Relaxed structures: R-3m TlErS2(0001) on P4mm BaTiO3(100)

6 cells of TlErS2(0001) on 5 of BaTiO3(100), with [11-20] along [010]; the film is strained by +0.8% and −1.5% in the plane and +0.4% along its normal. The learned potential PET-MAD placed the film on the substrate, for up to three pairs of terminations. DFT then relaxed up to 6 Å on each side of the interface, with the rest of the substrate held and the rest of the film rigid, and the same atoms of each slab alone.

The interface (25 Ba, 18 Er, 75 O, 36 S, 25 Ti and 18 Tl atoms), relaxed in r2SCAN+rVV10:
197
Lattice="3.9762 0 0 0 20.1895 0 0 0 56" pbc="T T F"
Ba 0.01 0.02 6.845
O 1.981 1.968 6.8
Ba 0.01 4.058 6.845
O 1.981 6.006 6.8
Ba 0.01 8.096 6.845
O 1.981 10.044 6.8
Ba 0.01 12.134 6.845
O 1.981 14.082 6.8
Ba 0.01 16.172 6.845
O 1.981 18.119 6.8
O 3.968 1.98 8.71
Ti 2.004 2.074 8.692
O 1.986 3.969 8.703
O 3.968 6.018 8.71
Ti 2.004 6.112 8.692
O 1.986 8.007 8.703
O 3.968 10.056 8.71
Ti 2.004 10.15 8.692
O 1.986 12.045 8.703
O 3.968 14.093 8.71
Ti 2.004 14.188 8.692
O 1.986 16.083 8.703
O 3.968 18.131 8.71
Ti 2.004 18.226 8.692
O 1.986 20.12 8.703
O 1.986 1.972 10.74
O 1.986 6.01 10.74
O 1.986 10.048 10.74
O 1.986 14.086 10.74
O 1.986 18.124 10.74
Ba 0.004 0.014 10.75
Ba 0.004 4.052 10.75
Ba 0.004 8.089 10.75
Ba 0.004 12.127 10.75
Ba 0.004 16.165 10.75
O 0 1.974 12.71
Ti 1.988 2.087 12.71
O 1.988 3.953 12.71
O 0 6.012 12.71
Ti 1.988 6.125 12.71
O 1.988 7.991 12.71
O 0 10.05 12.71
Ti 1.988 10.163 12.71
O 1.988 12.029 12.71
O 0 14.088 12.71
Ti 1.988 14.201 12.71
O 1.988 16.067 12.71
O 0 18.126 12.71
Ti 1.988 18.239 12.71
O 1.988 20.105 12.71
Ba 0 0.013 14.698
O 1.988 1.974 14.698
Ba 0 4.051 14.698
O 1.988 6.012 14.698
Ba 0 8.088 14.698
O 1.988 10.05 14.698
Ba 0 12.126 14.698
O 1.988 14.088 14.698
Ba 0 16.164 14.698
O 1.988 18.126 14.698
O 0 1.974 16.686
Ti 1.988 2.087 16.686
O 1.988 3.953 16.686
O 0 6.012 16.686
Ti 1.988 6.125 16.686
O 1.988 7.991 16.686
O 0 10.05 16.686
Ti 1.988 10.163 16.686
O 1.988 12.029 16.686
O 0 14.088 16.686
Ti 1.988 14.201 16.686
O 1.988 16.067 16.686
O 0 18.126 16.686
Ti 1.988 18.239 16.686
O 1.988 20.105 16.686
Ba 0 0.013 18.674
O 1.988 1.974 18.674
Ba 0 4.051 18.674
O 1.988 6.012 18.674
Ba 0 8.088 18.674
O 1.988 10.05 18.674
Ba 0 12.126 18.674
O 1.988 14.088 18.674
Ba 0 16.164 18.674
O 1.988 18.126 18.674
Ti 2.052 2.099 20.639
Ti 1.925 6.129 20.632
Ti 1.918 10.181 20.638
Ti 2.051 14.204 20.637
O 0.008 18.122 20.647
Ti 1.965 18.26 20.635
O 3.943 1.97 20.664
O 1.991 3.937 20.663
O 0.037 5.996 20.66
O 1.997 7.967 20.657
O 0.033 10.045 20.654
O 1.982 12.02 20.664
O 3.938 14.071 20.668
O 1.984 16.039 20.66
O 1.983 20.099 20.658
O 2.001 10.036 22.639
O 1.972 18.115 22.621
Ba 0.011 0.012 22.725
O 1.991 1.97 22.674
Ba 3.968 4.034 22.744
O 2.008 5.993 22.659
Ba 3.951 8.071 22.699
O 1.968 14.08 22.684
Ba 0.02 16.148 22.702
Ba 3.958 12.122 22.753
Ti 1.915 6.15 24.522
Ti 1.897 10.128 24.51
O 3.9 18.082 24.539
Ti 2.079 18.238 24.496
Ti 1.908 2.077 24.552
O 0.08 5.977 24.641
O 2.022 7.937 24.611
O 0.063 9.969 24.603
Ti 2.064 14.234 24.554
O 1.955 16.025 24.644
O 1.991 20.031 24.633
O 0.081 1.926 24.68
O 2.033 3.879 24.677
O 1.987 11.926 24.664
O 3.895 14.043 24.69
Tl 0.135 4.431 27.367
Tl 0.121 11.445 27.386
Tl 0.264 17.976 27.538
S 2.15 10.147 29.249
S 2.156 3.346 29.296
S 0.168 6.703 29.281
S 0.186 13.498 29.37
S 2.218 16.841 29.357
S 0.192 20.173 29.366
Er 0.166 8.967 30.713
Er 0.174 2.253 30.796
Er 2.157 5.643 30.758
Er 2.17 12.354 30.803
Er 0.21 15.702 30.845
Er 2.184 19.111 30.84
S 2.156 7.905 32.23
S 2.167 1.179 32.301
S 0.171 4.508 32.271
S 0.18 11.21 32.271
S 2.192 14.619 32.314
S 0.198 17.965 32.324
Tl 0.184 0.06 34.525
Tl 2.172 3.424 34.525
Tl 0.184 6.789 34.525
Tl 2.172 10.154 34.525
Tl 0.184 13.519 34.525
Tl 2.172 16.884 34.525
S 0.181 2.291 36.797
S 2.169 5.656 36.797
S 0.181 9.021 36.797
S 2.169 12.386 36.797
S 0.181 15.751 36.797
S 2.169 19.115 36.797
Er 2.17 1.18 38.28
Er 0.182 4.545 38.28
Er 2.17 7.91 38.28
Er 0.182 11.275 38.28
Er 2.17 14.64 38.28
Er 0.182 18.005 38.28
S 0.181 0.067 39.767
S 2.169 3.432 39.767
S 0.181 6.797 39.767
S 2.169 10.162 39.767
S 0.181 13.527 39.767
S 2.169 16.892 39.767
Tl 0.184 2.303 42.027
Tl 2.172 5.668 42.027
Tl 0.184 9.033 42.027
Tl 2.172 12.398 42.027
Tl 0.184 15.762 42.027
Tl 2.172 19.127 42.027
S 2.166 1.179 44.287
S 0.178 4.607 44.268
S 2.166 7.909 44.287
S 0.178 11.337 44.268
S 2.166 14.639 44.287
S 0.178 18.067 44.268
Er 0.179 0.116 45.831
Er 2.167 3.451 45.771
Er 0.179 6.846 45.831
Er 2.167 10.18 45.771
Er 0.179 13.575 45.831
Er 2.167 16.91 45.771
S 0.179 2.382 47.29
S 0.179 9.112 47.29
S 0.179 15.842 47.29
S 2.166 5.691 47.352
S 2.166 12.421 47.352
S 2.166 19.151 47.352
Tl 0.179 4.511 49.216
Tl 0.179 11.241 49.216
Tl 0.179 17.971 49.216

The strained slab of R-3m TlErS2(0001) alone (18 Er, 36 S and 18 Tl atoms), relaxed in r2SCAN+rVV10:
72
Lattice="3.9762 0 0 0 20.1895 0 0 0 35.84" pbc="T T F"
Tl 0.18 4.563 7.061
Tl 0.18 11.293 7.061
Tl 0.18 18.023 7.061
S 2.168 3.382 8.911
S 2.168 10.112 8.911
S 2.168 16.842 8.911
S 0.18 6.703 8.965
S 0.18 13.433 8.965
S 0.18 20.162 8.965
Er 0.18 2.232 10.402
Er 2.168 5.625 10.438
Er 0.18 8.961 10.402
Er 2.168 12.355 10.438
Er 0.18 15.691 10.403
Er 2.168 19.085 10.438
S 2.168 1.164 11.897
S 0.18 4.477 11.913
S 2.168 7.894 11.897
S 0.18 11.207 11.913
S 2.168 14.624 11.897
S 0.18 17.937 11.913
Tl 0.181 0.045 14.168
Tl 2.169 3.41 14.168
Tl 0.181 6.774 14.168
Tl 2.169 10.139 14.168
Tl 0.181 13.504 14.168
Tl 2.169 16.869 14.168
S 0.178 2.276 16.441
S 2.166 5.641 16.441
S 0.178 9.006 16.441
S 2.166 12.371 16.441
S 0.178 15.736 16.441
S 2.166 19.101 16.441
Er 2.167 1.165 17.924
Er 0.179 4.53 17.924
Er 2.167 7.895 17.924
Er 0.179 11.26 17.924
Er 2.167 14.625 17.924
Er 0.179 17.99 17.924
S 0.178 0.052 19.411
S 2.166 3.417 19.411
S 0.178 6.782 19.411
S 2.166 10.147 19.411
S 0.178 13.512 19.411
S 2.166 16.877 19.411
Tl 0.181 2.288 21.67
Tl 2.169 5.653 21.67
Tl 0.181 9.018 21.67
Tl 2.169 12.383 21.67
Tl 0.181 15.748 21.67
Tl 2.169 19.112 21.67
S 2.163 1.164 23.93
S 0.175 4.592 23.912
S 2.163 7.894 23.93
S 0.175 11.322 23.912
S 2.163 14.624 23.93
S 0.175 18.052 23.912
Er 2.164 3.436 25.415
Er 2.164 10.166 25.415
Er 2.164 16.895 25.415
Er 0.176 0.101 25.475
Er 0.176 6.831 25.475
Er 0.176 13.561 25.475
S 0.176 2.368 26.933
S 0.176 9.097 26.933
S 0.176 15.827 26.933
S 2.163 5.676 26.996
S 2.163 12.406 26.996
S 2.163 19.136 26.996
Tl 0.176 4.496 28.86
Tl 0.176 11.226 28.86
Tl 0.176 17.956 28.86

The interface (25 Ba, 18 Er, 75 O, 36 S, 25 Ti and 18 Tl atoms), relaxed in r2SCAN+rVV10:
197
Lattice="3.9762 0 0 0 20.1895 0 0 0 56" pbc="T T F"
O 0.096 1.929 6.713
O 2.035 3.887 6.735
O 0.096 5.967 6.713
O 2.035 7.925 6.735
O 0.096 10.005 6.713
O 2.035 11.963 6.735
O 0.096 14.043 6.713
O 2.035 16.001 6.735
O 0.096 18.081 6.713
O 2.035 20.039 6.735
Ti 1.912 2.096 6.846
Ti 1.912 6.134 6.846
Ti 1.912 10.172 6.846
Ti 1.912 14.21 6.846
Ti 1.912 18.248 6.846
Ba 3.957 0.009 8.646
Ba 3.957 4.047 8.646
Ba 3.957 8.085 8.646
Ba 3.957 12.122 8.646
Ba 3.957 16.16 8.646
O 2.011 1.966 8.726
O 2.011 6.004 8.726
O 2.011 10.042 8.726
O 2.011 14.08 8.726
O 2.011 18.118 8.726
O 0.048 1.962 10.713
Ti 1.919 2.101 10.731
O 2.007 3.935 10.716
O 0.048 6 10.713
Ti 1.919 6.139 10.731
O 2.007 7.973 10.716
O 0.048 10.038 10.713
Ti 1.919 10.177 10.731
O 2.007 12.011 10.716
O 0.048 14.076 10.713
Ti 1.919 14.215 10.731
O 2.007 16.049 10.716
O 0.048 18.114 10.713
Ti 1.919 18.253 10.731
O 2.007 20.087 10.716
Ba 0 0.013 12.699
O 1.988 1.974 12.699
Ba 0 4.051 12.699
O 1.988 6.012 12.699
Ba 0 8.088 12.699
O 1.988 10.05 12.699
Ba 0 12.126 12.699
O 1.988 14.088 12.699
Ba 0 16.164 12.699
O 1.988 18.126 12.699
O 0 1.974 14.687
Ti 1.988 2.087 14.687
O 1.988 3.953 14.687
O 0 6.012 14.687
Ti 1.988 6.125 14.687
O 1.988 7.991 14.687
O 0 10.05 14.687
Ti 1.988 10.163 14.687
O 1.988 12.029 14.687
O 0 14.088 14.687
Ti 1.988 14.201 14.687
O 1.988 16.067 14.687
O 0 18.126 14.687
Ti 1.988 18.239 14.687
O 1.988 20.105 14.687
Ba 0 0.013 16.675
O 1.988 1.974 16.675
Ba 0 4.051 16.675
O 1.988 6.012 16.675
Ba 0 8.088 16.675
O 1.988 10.05 16.675
Ba 0 12.126 16.675
O 1.988 14.088 16.675
Ba 0 16.164 16.675
O 1.988 18.126 16.675
O 0 1.974 18.663
Ti 1.988 2.087 18.663
O 1.988 3.953 18.663
O 0 6.012 18.663
Ti 1.988 6.125 18.663
O 1.988 7.991 18.663
O 0 10.05 18.663
Ti 1.988 10.163 18.663
O 1.988 12.029 18.663
O 0 14.088 18.663
Ti 1.988 14.201 18.663
O 1.988 16.067 18.663
O 0 18.126 18.663
Ti 1.988 18.239 18.663
O 1.988 20.105 18.663
Ba 3.974 0.009 20.626
O 1.987 1.966 20.632
Ba 0 4.051 20.617
O 1.987 6.018 20.636
Ba 0 8.086 20.629
O 1.99 10.049 20.649
Ba 3.975 12.116 20.626
O 1.99 14.085 20.636
Ba 3.974 16.168 20.624
O 1.992 18.126 20.648
O 3.973 1.977 22.648
O 1.987 3.97 22.642
O 0.005 14.1 22.644
Ti 1.991 2.068 22.668
O 3.974 6.033 22.653
Ti 1.991 6.118 22.677
O 1.989 8.016 22.677
O 0.005 10.057 22.685
Ti 1.981 10.136 22.692
O 1.99 12.041 22.671
Ti 1.978 14.186 22.663
O 1.991 16.089 22.667
O 0.013 18.135 22.682
Ti 1.965 18.227 22.688
O 1.989 20.119 22.672
Ba 0 4.045 24.486
Ba 3.972 12.166 24.524
Ba 3.969 16.126 24.532
Ba 3.97 0.044 24.561
O 1.985 1.977 24.556
O 1.987 6.002 24.566
Ba 0 8.065 24.579
O 1.992 10.033 24.605
O 1.992 14.085 24.551
O 1.998 18.134 24.603
Tl 1.971 17.591 27.448
Tl 1.976 4.1 27.549
Tl 1.972 10.75 27.455
S 3.959 2.924 29.339
S 3.957 9.628 29.322
S 3.957 16.374 29.339
S 1.97 19.735 29.348
S 1.97 6.263 29.381
S 1.969 12.993 29.375
Er 1.971 1.773 30.83
Er 1.97 8.515 30.834
Er 3.957 11.915 30.829
Er 1.969 15.238 30.818
Er 3.958 18.622 30.826
Er 3.958 5.178 30.858
S 3.958 0.703 32.306
S 1.97 4.029 32.323
S 3.958 7.437 32.321
S 1.969 10.758 32.315
S 3.957 14.162 32.322
S 1.969 17.505 32.316
Tl 3.958 2.959 34.583
Tl 1.97 6.324 34.583
Tl 3.958 9.689 34.583
Tl 1.97 13.054 34.583
Tl 3.958 16.419 34.583
Tl 1.97 19.784 34.583
S 1.967 1.826 36.856
S 3.955 5.191 36.856
S 1.967 8.556 36.856
S 3.955 11.921 36.856
S 1.967 15.285 36.856
S 3.955 18.65 36.856
Er 3.956 0.715 38.339
Er 1.968 4.08 38.339
Er 3.956 7.445 38.339
Er 1.968 10.81 38.339
Er 3.956 14.175 38.339
Er 1.968 17.54 38.339
S 3.955 2.967 39.826
S 1.967 6.332 39.826
S 3.955 9.697 39.826
S 1.967 13.062 39.826
S 3.955 16.427 39.826
S 1.967 19.792 39.826
Tl 1.97 1.838 42.086
Tl 3.958 5.203 42.086
Tl 1.97 8.568 42.086
Tl 3.958 11.932 42.086
Tl 1.97 15.297 42.086
Tl 3.958 18.662 42.086
S 3.952 0.714 44.345
S 1.964 4.142 44.327
S 3.952 7.444 44.345
S 1.964 10.872 44.327
S 3.952 14.174 44.345
S 1.964 17.602 44.327
Er 3.953 2.986 45.83
Er 3.953 9.715 45.83
Er 3.953 16.445 45.83
Er 1.964 6.381 45.89
Er 1.964 13.11 45.89
Er 1.964 19.84 45.89
S 1.964 1.917 47.348
S 1.964 8.647 47.348
S 1.964 15.377 47.348
S 3.952 5.226 47.411
S 3.952 11.956 47.411
S 3.952 18.686 47.411
Tl 1.965 4.046 49.275
Tl 1.965 10.776 49.275
Tl 1.965 17.506 49.275
